Relaxed structures from a DFT study of a vacancy of C next to a vacancy of Si in SiC (P63mc)

They can include metastable forms and reference structures, such as a clean host or a free molecule. Learned potentials proposed many of the starting structures, and made any amorphous part.

A periodic cell (79 C and 79 Si atoms, charge -3, net moment 1 μB), relaxed in HSE06:
158
Lattice="-6.1558 10.6622 0 7.6948 -2.6655 -10.0772 -12.3116 -5.3311 0" pbc="T T T"
Si -4.441 2.671 -10.049
Si -1.714 2.678 -10.048
C -6.159 -5.329 -8.189
C -3.079 -5.336 -8.189
C -7.698 -2.663 -8.19
C -4.617 -2.665 -8.193
C -1.534 -2.669 -8.189
C 1.541 -2.665 -8.192
C 4.616 -2.667 -8.192
C -9.227 -0.001 -8.185
C -6.149 0.002 -8.19
C -3.074 0.001 -8.185
C -0.003 0.008 -8.184
C 3.073 0.003 -8.192
C -10.769 2.662 -8.189
C -7.682 2.666 -8.193
C -4.605 2.666 -8.163
C -1.549 2.668 -8.16
C 1.528 2.672 -8.188
C -6.149 5.328 -8.189
C -0.003 5.33 -8.183
C -3.077 5.316 -8.03
Si -4.618 -6.225 -7.566
Si -6.157 -3.555 -7.561
Si -3.072 -3.556 -7.564
Si 0.018 -3.564 -7.567
Si -7.691 -0.886 -7.557
Si -4.611 -0.887 -7.558
Si -1.535 -0.892 -7.557
Si 1.537 -0.902 -7.565
Si 4.61 -0.905 -7.57
Si -9.227 1.779 -7.565
Si -6.141 1.787 -7.56
Si -0.013 1.785 -7.555
Si 3.068 1.777 -7.565
Si -7.675 4.449 -7.568
Si -4.574 4.469 -7.56
Si -1.58 4.47 -7.559
Si 1.526 4.453 -7.562
Si -3.078 7.053 -7.588
Si -0.013 7.1 -7.568
Si -3.076 1.785 -7.534
C -7.697 -6.218 -5.672
C -9.235 -3.555 -5.67
C -6.153 -3.554 -5.672
C -3.078 -3.556 -5.673
C -10.765 -0.889 -5.659
C -7.688 -0.892 -5.665
C -4.614 -0.887 -5.671
C -1.539 -0.89 -5.661
C 1.538 -0.885 -5.661
C -12.312 1.774 -5.662
C -9.23 1.774 -5.665
C -6.158 1.774 -5.665
C 0.002 1.773 -5.654
C -10.774 4.436 -5.673
C -7.696 4.439 -5.671
C -6.151 7.105 -5.665
C -3.077 7.132 -5.651
C -3.078 1.778 -5.646
C -4.644 4.429 -5.635
C -1.513 4.428 -5.634
Si -6.156 -5.334 -5.054
Si -9.234 5.329 -5.053
Si -3.079 5.331 -5.08
Si -10.772 -2.667 -5.035
Si -7.692 -2.671 -5.037
Si -4.614 -2.664 -5.03
Si -1.534 -2.673 -5.036
Si -9.226 -0.005 -5.035
Si -6.149 0.002 -5.034
Si -3.079 0.002 -5.028
Si -0.001 -0.003 -5.031
Si 3.08 -0.001 -5.04
Si -10.774 2.66 -5.045
Si -7.692 2.666 -5.039
Si -4.624 2.67 -5.026
Si -1.534 2.669 -5.024
Si -6.158 5.327 -5.03
Si 0.001 5.324 -5.033
Si -4.61 7.996 -5.036
Si -1.546 7.997 -5.042
C -7.69 -2.679 -3.168
C -4.616 -2.648 -3.163
C -6.147 0.007 -3.166
C -3.083 0.005 -3.161
C -10.767 2.66 -3.155
C -7.696 2.665 -3.15
C -12.313 5.316 -3.175
C -9.23 5.32 -3.176
C -3.08 5.334 -3.157
C -7.699 7.987 -3.165
C -9.224 -5.331 -3.145
C -10.769 -2.668 -3.146
C -12.304 0.001 -3.14
C -9.224 -0.007 -3.145
C -0.002 -0.005 -3.14
C -13.842 2.666 -3.148
C -4.621 2.667 -3.138
C -1.539 2.66 -3.136
C -6.171 5.338 -3.136
C -4.62 8 -3.143
Si -10.771 6.237 -2.568
Si -10.769 -4.448 -2.514
Si -7.667 -4.439 -2.515
Si -12.312 -1.78 -2.513
Si -9.214 -1.79 -2.502
Si -6.157 -1.77 -2.467
Si -3.074 -1.772 -2.464
Si -13.854 0.888 -2.523
Si -10.763 0.883 -2.514
Si -7.678 0.882 -2.503
Si -4.615 0.881 -2.512
Si -1.551 0.878 -2.498
Si -15.386 3.552 -2.518
Si -12.302 3.554 -2.52
Si -9.234 3.558 -2.52
Si -6.16 3.559 -2.514
Si -3.081 3.558 -2.519
Si -7.722 6.229 -2.511
Si -4.623 6.221 -2.52
Si -6.172 8.874 -2.5
C -6.295 -1.689 -0.696
C -9.096 8.968 -0.692
C -10.745 -4.45 -0.621
C -12.317 -1.771 -0.62
C -9.254 -1.799 -0.613
C -13.854 0.894 -0.623
C -10.767 0.88 -0.62
C -7.702 0.928 -0.614
C -4.616 0.899 -0.625
C -1.525 0.917 -0.611
C -15.367 3.555 -0.623
C -12.284 3.554 -0.629
C -9.257 3.571 -0.629
C -6.169 3.567 -0.62
C -3.085 3.563 -0.622
C -13.746 6.216 -0.623
C -7.798 6.223 -0.619
C -4.643 6.222 -0.621
C -6.129 8.866 -0.61
Si -10.775 -2.668 -0.002
Si -7.626 -2.641 -0.016
Si -3.082 -0.05 -0.021
Si -12.31 0 -0.004
Si -9.214 -0.013 -0.006
Si -6.149 -0.045 -0.021
Si -16.919 2.672 0
Si -13.832 2.679 -0.003
Si -10.764 2.656 -0.001
Si -7.712 2.687 0.001
Si -4.626 2.659 -0.007
Si -1.541 2.67 -0.003
Si -15.329 5.337 -0.005
Si -6.216 5.343 -0.002
Si -3.093 5.335 -0.004
Si -7.759 8.025 -0.013
Si -6.154 10.651 -0.007

A periodic cell (79 C and 79 Si atoms, charge -2), relaxed in HSE06:
158
Lattice="-6.1558 10.6622 0 7.6948 -2.6655 -10.0772 -12.3116 -5.3311 0" pbc="T T T"
Si -3.072 -0.008 -10.072
Si -0.001 0.007 -10.076
C -6.159 -5.327 -8.184
C -3.085 -5.333 -8.184
C -7.695 -2.664 -8.188
C -4.617 -2.665 -8.188
C -1.538 -2.667 -8.187
C 1.539 -2.664 -8.191
C 4.616 -2.665 -8.188
C -9.226 0 -8.187
C -6.148 0.002 -8.189
C -3.077 0 -8.186
C -0.003 0.008 -8.188
C 3.076 0.001 -8.19
C -10.771 2.665 -8.185
C -7.689 2.67 -8.192
C -4.593 2.68 -8.215
C -1.56 2.681 -8.21
C 1.534 2.671 -8.193
C -6.159 5.331 -8.189
C 0.003 5.332 -8.187
C -3.078 5.326 -8.046
Si -4.621 -6.223 -7.559
Si -6.156 -3.556 -7.555
Si -3.075 -3.555 -7.557
Si 0.015 -3.559 -7.566
Si -7.693 -0.886 -7.556
Si -4.613 -0.893 -7.551
Si -1.535 -0.892 -7.557
Si 1.539 -0.902 -7.565
Si 4.613 -0.902 -7.564
Si -9.232 1.778 -7.562
Si -6.145 1.787 -7.573
Si -3.077 1.786 -7.56
Si -0.008 1.784 -7.568
Si 3.072 1.775 -7.563
Si -7.685 4.454 -7.562
Si -4.575 4.482 -7.579
Si -1.581 4.483 -7.577
Si 1.529 4.454 -7.562
Si -3.078 7.061 -7.586
Si -0.013 7.103 -7.566
C -7.693 -6.215 -5.657
C -9.237 -3.554 -5.67
C -6.153 -3.555 -5.66
C -3.08 -3.556 -5.66
C -10.765 -0.889 -5.663
C -7.689 -0.89 -5.664
C -4.614 -0.896 -5.657
C -1.54 -0.89 -5.665
C 1.535 -0.885 -5.663
C -12.313 1.774 -5.66
C -9.231 1.774 -5.664
C -6.152 1.777 -5.677
C -3.079 1.781 -5.669
C -0.005 1.777 -5.67
C -10.776 4.439 -5.659
C -7.704 4.443 -5.657
C -4.643 4.427 -5.652
C -1.514 4.427 -5.65
C -6.152 7.106 -5.666
C -3.078 7.132 -5.652
Si -3.079 5.33 -5.088
Si -6.154 -5.33 -5.041
Si -7.697 -2.668 -5.037
Si -4.615 -2.673 -5.013
Si -1.532 -2.67 -5.037
Si -9.228 -0.005 -5.035
Si -6.15 0.001 -5.035
Si -3.078 0.003 -5.032
Si -0.003 -0.001 -5.038
Si 3.074 0 -5.042
Si -10.776 2.657 -5.043
Si -7.691 2.664 -5.042
Si -4.62 2.672 -5.035
Si -1.538 2.671 -5.034
Si 1.536 2.666 -5.041
Si -9.241 5.333 -5.04
Si -6.154 5.327 -5.038
Si 0 5.323 -5.038
Si -4.611 7.997 -5.038
Si -1.546 7.995 -5.041
C -10.776 -2.668 -3.151
C -7.698 -2.676 -3.167
C -6.149 0.002 -3.166
C -3.084 0.001 -3.164
C -10.768 2.658 -3.152
C -7.692 2.661 -3.152
C -3.078 5.33 -3.164
C -7.694 7.989 -3.166
C -9.235 -5.333 -3.15
C -4.618 -2.673 -3.114
C -12.307 0 -3.144
C -9.227 -0.006 -3.146
C -0.006 -0.003 -3.147
C -13.846 2.665 -3.146
C -4.618 2.662 -3.146
C -1.542 2.658 -3.145
C -12.309 5.324 -3.133
C -9.239 5.326 -3.131
C -6.161 5.333 -3.144
C -4.619 7.999 -3.145
Si -10.779 -4.445 -2.517
Si -7.698 -4.432 -2.525
Si -12.317 -1.781 -2.517
Si -9.226 -1.787 -2.504
Si -6.17 -1.772 -2.459
Si -3.065 -1.772 -2.457
Si -13.854 0.883 -2.526
Si -10.767 0.88 -2.515
Si -7.68 0.876 -2.505
Si -4.615 0.878 -2.513
Si -1.553 0.878 -2.501
Si -12.308 3.541 -2.521
Si -9.229 3.543 -2.522
Si -15.39 3.552 -2.519
Si -6.153 3.554 -2.519
Si -3.08 3.555 -2.523
Si -10.775 6.221 -2.519
Si -7.694 6.234 -2.522
Si -4.614 6.22 -2.526
Si -6.167 8.879 -2.503
C -6.304 -1.699 -0.688
C -9.091 8.958 -0.685
C -10.767 -4.444 -0.623
C -12.323 -1.769 -0.621
C -9.27 -1.791 -0.615
C -13.85 0.893 -0.625
C -10.77 0.889 -0.621
C -7.703 0.921 -0.616
C -4.617 0.89 -0.626
C -1.533 0.915 -0.612
C -15.37 3.556 -0.623
C -12.292 3.557 -0.63
C -9.249 3.568 -0.63
C -6.159 3.561 -0.623
C -3.084 3.56 -0.624
C -13.824 6.23 -0.635
C -7.721 6.233 -0.633
C -4.621 6.222 -0.625
C -6.121 8.874 -0.613
Si -10.786 -2.664 0.001
Si -7.656 -2.627 -0.013
Si -6.149 -0.051 -0.018
Si -3.084 -0.053 -0.017
Si -12.31 0.001 -0.002
Si -9.221 -0.008 -0.005
Si -0.008 -0.007 -0.005
Si -16.916 2.67 -0.001
Si -13.843 2.669 0
Si -4.619 2.651 -0.006
Si -1.543 2.669 -0.001
Si -15.376 5.335 -0.003
Si -12.3 5.333 -0.016
Si -9.236 5.333 -0.008
Si -6.168 5.335 -0.004
Si -3.083 5.33 -0.002
Si -7.735 8.037 -0.011

A periodic cell (79 C and 79 Si atoms, charge -1, net moment 1 μB), relaxed in HSE06:
158
Lattice="-6.1558 10.6622 0 7.6948 -2.6655 -10.0772 -12.3116 -5.3311 0" pbc="T T T"
C -6.147 -5.363 -8.194
C -3.088 -5.369 -8.194
C -7.695 -2.661 -8.188
C -4.618 -2.673 -8.192
C -1.544 -2.675 -8.188
C 1.541 -2.666 -8.189
C 4.636 -2.656 -8.195
C -9.253 0.034 -8.194
C -6.157 0.003 -8.19
C -3.078 0.001 -8.19
C -0.001 0.001 -8.192
C 3.079 0.003 -8.192
C -7.713 2.673 -8.191
C -4.619 2.666 -8.186
C -1.534 2.678 -8.189
C 1.54 2.675 -8.192
C -6.157 5.329 -8.189
C -3.076 5.335 -8.192
C 0.022 5.368 -8.196
Si -6.151 -3.564 -7.56
Si -3.087 -3.57 -7.562
Si 0.001 -3.558 -7.559
Si -7.693 -0.878 -7.555
Si -4.618 -0.892 -7.56
Si -1.541 -0.892 -7.558
Si 1.54 -0.887 -7.56
Si 4.615 -0.887 -7.562
Si -6.162 1.777 -7.556
Si -3.078 1.781 -7.554
Si 0.001 1.78 -7.558
Si 3.077 1.778 -7.559
Si -7.693 4.442 -7.56
Si -4.617 4.444 -7.558
Si 1.539 4.449 -7.561
Si -1.538 4.459 -7.557
Si -3.07 7.109 -7.561
Si -4.618 -6.219 -7.533
Si -9.22 1.789 -7.53
Si -0.01 7.123 -7.532
C -7.696 -6.219 -5.668
C -9.236 -3.554 -5.666
C -6.158 -3.558 -5.665
C -3.082 -3.56 -5.669
C -10.772 -0.887 -5.669
C -7.698 -0.886 -5.662
C -4.62 -0.891 -5.668
C -1.54 -0.889 -5.67
C 1.538 -0.888 -5.671
C -12.305 1.782 -5.657
C -9.236 1.782 -5.654
C -6.156 1.777 -5.661
C -3.077 1.777 -5.664
C 0 1.778 -5.67
C -10.772 4.435 -5.656
C -7.691 4.444 -5.661
C -4.614 4.443 -5.661
C -1.536 4.447 -5.667
C -6.155 7.108 -5.666
C -3.073 7.107 -5.668
Si -6.166 -5.332 -5.034
Si -7.701 -2.669 -5.035
Si -4.62 -2.668 -5.038
Si -1.542 -2.664 -5.044
Si -12.308 -0.007 -5.033
Si -9.238 -0.008 -5.031
Si -6.155 -0.001 -5.034
Si -3.077 -0.003 -5.034
Si -0.001 0.002 -5.03
Si 3.073 -0.001 -5.035
Si -10.772 2.666 -5.016
Si -7.686 2.672 -5.031
Si -4.611 2.665 -5.032
Si -1.535 2.664 -5.032
Si 1.536 2.661 -5.032
Si -9.225 5.332 -5.035
Si -6.151 5.335 -5.034
Si -3.075 5.332 -5.034
Si -4.614 8 -5.044
Si -1.544 8.004 -5.035
C -9.233 -5.338 -3.162
C -10.778 -2.669 -3.159
C -4.622 -2.669 -3.152
C -3.081 -0.007 -3.162
C -0.001 0.006 -3.158
C -13.847 2.663 -3.15
C -1.535 2.664 -3.159
C -7.701 7.997 -3.166
C -4.611 7.998 -3.165
C -7.7 -2.67 -3.148
C -12.31 -0.001 -3.15
C -9.235 -0.002 -3.148
C -6.158 -0.001 -3.148
C -10.77 2.664 -3.14
C -7.693 2.666 -3.146
C -4.613 2.663 -3.145
C -12.312 5.329 -3.149
C -9.232 5.331 -3.149
C -6.153 5.334 -3.146
C -3.077 5.33 -3.148
Si -10.776 -4.452 -2.465
Si -7.707 -4.45 -2.507
Si -12.312 -1.792 -2.517
Si -9.247 -1.79 -2.506
Si -6.162 -1.78 -2.517
Si -3.079 -1.772 -2.524
Si -13.849 0.886 -2.518
Si -10.774 0.882 -2.513
Si -7.696 0.885 -2.514
Si -4.608 0.882 -2.507
Si -1.538 0.88 -2.466
Si -3.065 3.546 -2.506
Si -15.392 3.56 -2.523
Si -12.313 3.555 -2.514
Si -9.23 3.556 -2.513
Si -6.148 3.556 -2.514
Si -10.774 6.22 -2.518
Si -7.692 6.23 -2.517
Si -4.612 6.23 -2.516
Si -6.156 8.904 -2.534
C -10.661 -4.403 -0.667
C -1.651 0.93 -0.668
C -6.156 8.714 -0.703
C -12.311 -1.785 -0.627
C -9.237 -1.762 -0.614
C -6.164 -1.779 -0.623
C -13.845 0.889 -0.623
C -10.777 0.887 -0.621
C -7.706 0.895 -0.621
C -4.649 0.88 -0.615
C -15.374 3.556 -0.629
C -12.305 3.553 -0.622
C -9.234 3.554 -0.621
C -6.154 3.562 -0.621
C -3.074 3.571 -0.613
C -13.821 6.207 -0.615
C -10.764 6.219 -0.623
C -7.701 6.221 -0.62
C -4.606 6.228 -0.619
C -9.249 8.888 -0.631
Si -10.784 -2.733 -0.033
Si -7.706 -2.674 -0.01
Si -12.313 -0.02 -0.01
Si -9.237 -0.003 -0.003
Si -6.167 0 -0.004
Si -3.045 0.024 -0.033
Si -1.528 2.6 -0.033
Si -16.919 2.695 -0.015
Si -13.849 2.667 -0.008
Si -10.773 2.662 -0.002
Si -7.691 2.669 -0.003
Si -4.607 2.662 -0.01
Si -12.303 5.332 -0.002
Si -9.231 5.334 -0.003
Si -6.151 5.344 -0.007
Si -3.075 5.331 -0.006
Si -15.423 5.353 -0.031
Si -10.775 8.001 -0.01
Si -7.705 8.025 -0.017

A periodic cell (79 C and 79 Si atoms, net moment 2 μB), relaxed in HSE06:
158
Lattice="-6.1558 10.6622 0 7.6948 -2.6655 -10.0772 -12.3116 -5.3311 0" pbc="T T T"
Si -0.003 -5.34 -10.071
Si -7.699 -2.656 -10.074
Si -6.155 0 -10.071
Si -7.696 2.646 -10.051
Si -4.621 2.664 -10.072
Si 1.541 2.672 -10.072
Si -9.22 0.012 -10.048
C -3.095 -5.372 -8.194
C -6.169 -5.338 -8.199
C -7.684 -2.673 -8.185
C -4.613 -2.674 -8.189
C -1.545 -2.68 -8.188
C 1.537 -2.661 -8.188
C 4.609 -2.65 -8.198
C -9.218 -0.124 -8.22
C -6.142 -0.009 -8.186
C -3.072 -0.001 -8.188
C -0.005 -0.004 -8.187
C 3.069 0.008 -8.189
C -7.575 2.713 -8.223
C -4.602 2.66 -8.185
C -1.527 2.677 -8.189
C 1.531 2.669 -8.184
C -6.158 5.335 -8.184
C -3.077 5.335 -8.189
C 0.022 5.365 -8.195
Si -4.65 -6.208 -7.567
Si -6.154 -3.55 -7.555
Si -3.086 -3.568 -7.553
Si -0.001 -3.558 -7.556
Si -4.612 -0.89 -7.557
Si -1.542 -0.896 -7.557
Si 1.534 -0.885 -7.557
Si 4.597 -0.876 -7.559
Si -3.07 1.781 -7.558
Si 0.002 1.777 -7.557
Si 3.077 1.79 -7.558
Si -4.621 4.436 -7.558
Si -1.536 4.456 -7.555
Si -3.087 7.106 -7.556
Si -0.03 7.131 -7.57
Si -7.689 -0.873 -7.549
Si -6.162 1.764 -7.55
Si -7.699 4.409 -7.549
Si 1.563 4.464 -7.548
C -7.702 -6.216 -5.667
C -9.233 -3.553 -5.661
C -6.152 -3.562 -5.664
C -3.077 -3.563 -5.662
C -10.771 -0.894 -5.659
C -7.683 -0.898 -5.658
C -4.612 -0.894 -5.661
C -1.539 -0.893 -5.661
C 1.537 -0.887 -5.661
C -12.299 1.792 -5.69
C -6.142 1.77 -5.658
C -3.071 1.777 -5.662
C 0.001 1.775 -5.66
C -10.778 4.421 -5.689
C -7.688 4.44 -5.662
C -4.613 4.442 -5.662
C -1.534 4.448 -5.665
C -6.153 7.108 -5.66
C -3.077 7.111 -5.663
C -9.223 1.769 -5.534
Si -12.299 -0.001 -5.05
Si -9.224 0.002 -5.058
Si -10.749 2.65 -5.051
Si -7.692 2.653 -5.059
Si -6.16 -5.337 -5.045
Si -7.692 -2.665 -5.039
Si -4.615 -2.67 -5.038
Si -1.537 -2.669 -5.038
Si -6.154 -0.002 -5.038
Si -3.077 -0.001 -5.041
Si -0.002 -0.001 -5.041
Si 3.072 0.006 -5.036
Si -4.615 2.663 -5.04
Si -1.536 2.667 -5.042
Si 1.54 2.665 -5.037
Si -9.225 5.318 -5.049
Si -6.155 5.328 -5.04
Si -3.077 5.332 -5.04
Si -4.619 7.999 -5.036
Si -1.539 8.004 -5.045
C -12.31 0.006 -3.159
C -13.848 2.666 -3.158
C -12.31 5.326 -3.158
C -9.237 5.326 -3.158
C -6.156 5.332 -3.151
C -3.077 5.335 -3.153
C -9.238 -5.331 -3.143
C -10.774 -2.672 -3.141
C -7.693 -2.67 -3.15
C -4.617 -2.668 -3.149
C -9.232 -0.014 -3.146
C -6.154 -0.003 -3.147
C -3.079 0.001 -3.147
C -0.004 0.001 -3.146
C -10.777 2.667 -3.15
C -7.685 2.667 -3.147
C -4.615 2.668 -3.149
C -1.539 2.67 -3.149
C -7.694 7.998 -3.143
C -4.62 8 -3.144
Si -10.779 -4.447 -2.514
Si -7.693 -4.444 -2.519
Si -12.31 -1.772 -2.523
Si -9.231 -1.781 -2.516
Si -6.158 -1.778 -2.518
Si -3.081 -1.778 -2.52
Si -13.85 0.89 -2.521
Si -10.765 0.887 -2.525
Si -7.698 0.888 -2.524
Si -4.622 0.892 -2.521
Si -1.544 0.892 -2.529
Si -9.23 3.547 -2.525
Si -15.387 3.552 -2.515
Si -12.31 3.552 -2.518
Si -6.156 3.555 -2.517
Si -3.082 3.559 -2.521
Si -10.773 6.216 -2.522
Si -7.696 6.216 -2.522
Si -4.619 6.22 -2.518
Si -6.156 8.89 -2.515
C -10.787 -4.451 -0.59
C -12.314 -1.776 -0.626
C -9.237 -1.786 -0.619
C -6.16 -1.778 -0.622
C -13.85 0.889 -0.626
C -10.773 0.887 -0.626
C -7.699 0.887 -0.623
C -4.626 0.894 -0.625
C -1.556 0.899 -0.619
C -15.387 3.551 -0.627
C -12.313 3.554 -0.624
C -9.234 3.556 -0.626
C -6.159 3.56 -0.621
C -3.085 3.561 -0.626
C -13.853 6.217 -0.632
C -10.774 6.219 -0.626
C -7.696 6.224 -0.625
C -4.62 6.225 -0.631
C -9.237 8.889 -0.624
C -6.159 8.899 -0.592
Si -10.776 -2.665 -0.001
Si -12.312 0.004 -0.002
Si -9.237 -0.005 -0.002
Si -6.163 0 -0.001
Si -3.098 0.003 -0.01
Si -0.032 0.016 -0.038
Si -10.772 2.666 -0.002
Si -7.697 2.666 -0.002
Si -4.624 2.673 -0.001
Si -1.55 2.683 -0.01
Si -9.234 5.333 -0.002
Si -10.778 7.995 -0.002
Si -7.7 7.998 -0.002

A periodic cell (79 C and 79 Si atoms, charge +1, net moment 1 μB), relaxed in HSE06:
158
Lattice="-6.1558 10.6622 0 7.6948 -2.6655 -10.0772 -12.3116 -5.3311 0" pbc="T T T"
Si -0.006 -5.327 -10.068
Si 1.545 -2.666 -10.073
Si 4.611 -2.672 -10.075
Si -9.232 0.001 -10.076
Si -6.157 0.009 -10.076
Si -3.077 -0.007 -10.068
Si 0.004 0.004 -10.073
Si -7.689 2.66 -10.076
Si 1.534 2.661 -10.073
Si 0.008 5.334 -10.065
Si -4.632 2.659 -10.033
Si -1.522 2.656 -10.032
Si -3.079 5.345 -10.031
C -6.158 -5.334 -8.195
C -3.076 -5.332 -8.193
C -7.697 -2.664 -8.193
C -4.617 -2.666 -8.194
C -1.538 -2.665 -8.19
C 1.539 -2.67 -8.189
C 4.616 -2.674 -8.192
C -9.232 0.001 -8.189
C -6.153 0.004 -8.192
C -3.077 0.001 -8.186
C -0.003 0.001 -8.189
C 3.075 0 -8.194
C -10.77 2.664 -8.19
C -7.689 2.665 -8.192
C -4.607 2.671 -8.173
C -1.548 2.67 -8.173
C 1.535 2.667 -8.189
C -6.153 5.331 -8.186
C -3.078 5.319 -8.172
C 0.001 5.331 -8.183
Si -4.617 -6.22 -7.565
Si -6.158 -3.555 -7.569
Si -3.077 -3.555 -7.566
Si -0.002 -3.553 -7.553
Si -7.695 -0.889 -7.558
Si -4.618 -0.89 -7.562
Si -1.539 -0.892 -7.554
Si 1.54 -0.888 -7.557
Si 4.613 -0.89 -7.567
Si -9.233 1.777 -7.557
Si -6.163 1.772 -7.551
Si 0.007 1.773 -7.551
Si 3.079 1.776 -7.559
Si -7.694 4.442 -7.562
Si 1.543 4.444 -7.553
Si -3.077 7.115 -7.551
Si 0.004 7.11 -7.554
Si -3.078 1.767 -7.537
Si -4.624 4.446 -7.536
Si -1.53 4.447 -7.537
C -7.703 -6.224 -5.678
C -9.235 -3.554 -5.665
C -6.159 -3.554 -5.678
C -3.075 -3.553 -5.675
C -10.772 -0.888 -5.661
C -7.694 -0.888 -5.664
C -4.617 -0.885 -5.673
C -1.539 -0.89 -5.661
C 1.538 -0.889 -5.664
C -12.31 1.778 -5.662
C -9.233 1.778 -5.663
C -6.155 1.776 -5.659
C -3.078 1.775 -5.653
C -0.001 1.777 -5.661
C -10.773 4.443 -5.672
C -7.687 4.439 -5.674
C -4.616 4.442 -5.653
C -1.537 4.442 -5.654
C -6.155 7.108 -5.661
C -3.077 7.106 -5.66
Si -6.153 -5.327 -5.069
Si -4.618 -2.678 -5.07
Si -9.238 5.336 -5.066
Si -7.695 -2.666 -5.046
Si -1.539 -2.667 -5.042
Si -12.308 0.002 -5.035
Si -9.233 0.001 -5.04
Si -6.156 -0.005 -5.039
Si -3.079 -0.007 -5.035
Si 0 -0.002 -5.038
Si 3.078 0 -5.042
Si -13.848 2.668 -5.039
Si -10.771 2.669 -5.043
Si -7.696 2.667 -5.038
Si -4.618 2.663 -5.031
Si -1.538 2.664 -5.032
Si 1.54 2.666 -5.039
Si -6.158 5.332 -5.034
Si -3.077 5.331 -5.031
Si -4.617 7.997 -5.038
C -10.775 -2.665 -3.15
C -7.703 -2.662 -3.153
C -4.617 -2.502 -3.226
C -10.772 2.664 -3.151
C -12.478 5.246 -3.228
C -9.067 5.245 -3.225
C -7.686 7.999 -3.151
C -9.246 -5.328 -3.149
C -12.31 0 -3.148
C -9.235 0 -3.15
C -6.16 -0.001 -3.147
C -3.075 -0.001 -3.145
C -0.001 0.001 -3.149
C -13.851 2.66 -3.148
C -7.693 2.659 -3.146
C -4.618 2.662 -3.145
C -1.539 2.665 -3.146
C -6.142 5.333 -3.144
C -3.075 5.329 -3.146
C -4.613 7.998 -3.149
Si -10.778 -4.44 -2.521
Si -7.704 -4.427 -2.523
Si -12.312 -1.777 -2.52
Si -9.239 -1.775 -2.522
Si -6.171 -1.79 -2.521
Si -3.063 -1.791 -2.52
Si -13.849 0.885 -2.519
Si -10.773 0.887 -2.52
Si -7.698 0.885 -2.52
Si -4.618 0.883 -2.52
Si -1.537 0.888 -2.519
Si -12.3 3.549 -2.522
Si -9.245 3.548 -2.52
Si -15.387 3.557 -2.522
Si -6.157 3.555 -2.52
Si -3.078 3.552 -2.518
Si -7.685 6.234 -2.52
Si -4.609 6.222 -2.519
Si -6.15 8.888 -2.52
C -10.763 -4.442 -0.626
C -12.313 -1.78 -0.626
C -9.232 -1.777 -0.625
C -6.148 -1.811 -0.625
C -13.847 0.898 -0.625
C -10.772 0.89 -0.624
C -7.696 0.887 -0.624
C -4.617 0.882 -0.624
C -1.541 0.876 -0.625
C -15.385 3.557 -0.627
C -12.284 3.58 -0.625
C -9.258 3.576 -0.624
C -6.161 3.556 -0.624
C -3.079 3.555 -0.625
C -13.817 6.231 -0.626
C -7.727 6.229 -0.624
C -4.626 6.222 -0.624
C -9.242 8.846 -0.624
C -6.155 8.884 -0.624
Si -10.773 -2.666 -0.002
Si -12.313 -0.002 -0.002
Si -9.235 -0.001 0.001
Si -4.617 2.666 -0.002
Si -1.542 2.661 -0.003
Si -18.462 5.329 0
Si -3.081 5.334 -0.001
